Relaxed structures from a DFT study of the reaction H* → H(g) (desorption of a radical) at a surface Si atom on H-covered 4H-SiC(0001)

They can include metastable forms and reference structures, such as a clean host or a free molecule. Learned potentials proposed many of the starting structures, and made any amorphous part.

A slab (C48H24Si48), relaxed in r2SCAN+rVV10 with the first 36 atoms held:
120
Lattice="10.6518 0 0 -5.3259 9.2247 0 0 0 22.5" pbc="T T F"
H 1.775 0 6
H 7.101 0 6
H -0.888 1.538 6
H 4.438 1.538 6
H 1.775 3.075 6
H 7.101 3.075 6
H -0.888 4.612 6
H 4.438 4.612 6
H -3.551 6.15 6
H 1.775 6.15 6
H -0.888 7.687 6
H 4.438 7.687 6
C 1.775 0 7.08
C 7.101 0 7.08
C -0.888 1.538 7.08
C 4.438 1.538 7.08
C 1.775 3.075 7.08
C 7.101 3.075 7.08
C -0.888 4.612 7.08
C 4.438 4.612 7.08
C -3.551 6.15 7.08
C 1.775 6.15 7.08
C -0.888 7.687 7.08
C 4.438 7.687 7.08
Si 3.551 0 7.707
Si 8.877 0 7.707
Si 0.888 1.538 7.707
Si 6.213 1.538 7.707
Si -1.775 3.075 7.707
Si 3.551 3.075 7.707
Si 0.888 4.612 7.707
Si 6.213 4.612 7.707
Si -1.775 6.15 7.707
Si 3.551 6.15 7.707
Si -4.438 7.687 7.707
Si 0.888 7.687 7.707
C 3.551 0 9.589
C 8.876 0 9.589
C 0.888 1.537 9.589
C 6.213 1.537 9.589
C -1.775 3.075 9.589
C 3.551 3.075 9.589
C 0.888 4.612 9.589
C 6.214 4.612 9.589
C -1.775 6.15 9.588
C 3.551 6.15 9.589
C -4.438 7.687 9.589
C 0.888 7.687 9.589
Si 0 0 10.222
Si 5.326 0 10.222
Si 2.663 1.537 10.222
Si 7.989 1.538 10.222
Si 0 3.075 10.222
Si 5.326 3.075 10.222
Si -2.663 4.612 10.222
Si 2.663 4.612 10.222
Si 0 6.15 10.222
Si 5.326 6.15 10.222
Si -2.663 7.687 10.222
Si 2.663 7.687 10.222
C 0 0 12.112
C 5.326 0 12.112
C 2.663 1.537 12.112
C 7.989 1.538 12.112
C 0 3.075 12.112
C 5.326 3.075 12.112
C -2.663 4.612 12.112
C 2.663 4.612 12.112
C 0 6.15 12.112
C 5.326 6.15 12.112
C -2.663 7.687 12.112
C 2.663 7.687 12.112
Si 3.55 0 12.74
Si 8.876 0 12.739
Si 0.888 1.537 12.739
Si 6.213 1.538 12.739
Si -1.775 3.075 12.739
Si 3.551 3.075 12.739
Si 0.888 4.612 12.74
Si 6.213 4.612 12.74
Si -1.775 6.15 12.74
Si 3.551 6.15 12.739
Si -4.438 7.687 12.739
Si 0.888 7.687 12.74
C 3.551 0 14.624
C 8.876 0 14.624
C 0.888 1.538 14.624
C 6.214 1.537 14.624
C -1.775 3.075 14.624
C 3.551 3.075 14.624
C 0.888 4.613 14.624
C 6.214 4.612 14.624
C -1.775 6.15 14.624
C 3.551 6.15 14.624
C -4.438 7.687 14.624
C 0.888 7.687 14.625
Si 1.775 0 15.243
Si 7.101 0 15.243
Si -0.888 1.537 15.243
Si 4.438 1.538 15.243
Si 1.775 3.075 15.243
Si 7.101 3.075 15.243
Si -0.888 4.612 15.243
Si 4.438 4.612 15.243
Si -3.551 6.15 15.243
Si 1.775 6.15 15.243
Si -0.888 7.687 15.243
Si 4.438 7.687 15.243
H 1.775 0 16.734
H 7.102 0 16.734
H -0.888 1.537 16.734
H 4.438 1.538 16.734
H 1.775 3.075 16.734
H 7.102 3.075 16.734
H -0.888 4.612 16.734
H 4.438 4.612 16.734
H -3.551 6.15 16.734
H 1.776 6.15 16.734
H -0.887 7.688 16.734
H 4.438 7.687 16.734

A slab (C48H23Si48, net moment 1 μB), relaxed in r2SCAN+rVV10 with the first 36 atoms held:
119
Lattice="10.6518 0 0 -5.3259 9.2247 0 0 0 22.5" pbc="T T F"
H 1.775 0 6
H 7.101 0 6
H -0.888 1.538 6
H 4.438 1.538 6
H 1.775 3.075 6
H 7.101 3.075 6
H -0.888 4.612 6
H 4.438 4.612 6
H -3.551 6.15 6
H 1.775 6.15 6
H -0.888 7.687 6
H 4.438 7.687 6
C 1.775 0 7.08
C 7.101 0 7.08
C -0.888 1.538 7.08
C 4.438 1.538 7.08
C 1.775 3.075 7.08
C 7.101 3.075 7.08
C -0.888 4.612 7.08
C 4.438 4.612 7.08
C -3.551 6.15 7.08
C 1.775 6.15 7.08
C -0.888 7.687 7.08
C 4.438 7.687 7.08
Si 3.551 0 7.707
Si 8.877 0 7.707
Si 0.888 1.538 7.707
Si 6.213 1.538 7.707
Si -1.775 3.075 7.707
Si 3.551 3.075 7.707
Si 0.888 4.612 7.707
Si 6.213 4.612 7.707
Si -1.775 6.15 7.707
Si 3.551 6.15 7.707
Si -4.438 7.687 7.707
Si 0.888 7.687 7.707
C 3.551 0 9.589
C 8.876 0 9.588
C 0.888 1.537 9.589
C 6.214 1.537 9.588
C -1.775 3.075 9.589
C 3.551 3.075 9.589
C 0.888 4.612 9.589
C 6.214 4.613 9.588
C -1.776 6.15 9.588
C 3.551 6.15 9.589
C -4.438 7.687 9.588
C 0.888 7.688 9.588
Si 0 -0.001 10.222
Si 5.326 0 10.223
Si 2.663 1.537 10.223
Si 7.989 1.537 10.223
Si 0 3.075 10.223
Si 5.327 3.075 10.222
Si -2.663 4.612 10.223
Si 2.663 4.613 10.223
Si 5.326 6.15 10.223
Si 0 6.151 10.222
Si -2.663 7.687 10.223
Si 2.663 7.687 10.223
C 5.326 0 12.113
C 2.663 1.537 12.114
C 7.989 1.537 12.113
C 0 3.075 12.114
C 5.328 3.075 12.111
C -2.663 4.612 12.113
C 2.663 4.612 12.114
C 5.326 6.149 12.113
C -0.001 6.151 12.111
C -2.663 7.688 12.113
C 2.663 7.687 12.113
C 5.325 9.223 12.111
Si 3.551 0 12.742
Si 8.876 0 12.74
Si 0.887 1.537 12.738
Si 6.214 1.538 12.741
Si -1.775 3.075 12.742
Si 3.551 3.075 12.738
Si 0.888 4.613 12.738
Si 6.214 4.612 12.741
Si -1.775 6.15 12.741
Si 3.551 6.15 12.742
Si -4.438 7.687 12.741
Si 0.887 7.687 12.74
C 3.55 0.001 14.627
C 8.876 0 14.625
C 0.883 1.53 14.626
C 6.214 1.537 14.625
C -1.775 3.075 14.627
C 3.559 3.075 14.626
C 0.883 4.62 14.626
C 6.214 4.612 14.625
C 3.55 6.149 14.627
C -1.776 6.15 14.625
C -4.438 7.687 14.625
C 0.887 7.688 14.625
Si 7.101 0 15.243
Si 4.441 1.536 15.248
Si 9.761 1.536 15.248
Si 1.775 3.075 15.217
Si 7.101 3.075 15.244
Si -0.89 4.613 15.248
Si 4.441 4.614 15.247
Si -3.551 6.15 15.243
Si 1.776 6.153 15.248
Si -0.887 7.687 15.244
Si 4.438 7.688 15.244
Si -3.55 9.222 15.247
H 7.101 0 16.734
H 4.442 1.537 16.738
H 9.761 1.535 16.738
H 7.1 3.075 16.735
H -0.89 4.615 16.738
H 4.442 4.613 16.738
H -3.551 6.15 16.734
H 1.774 6.153 16.738
H -0.887 7.686 16.735
H 4.439 7.689 16.735
H -3.551 9.221 16.738
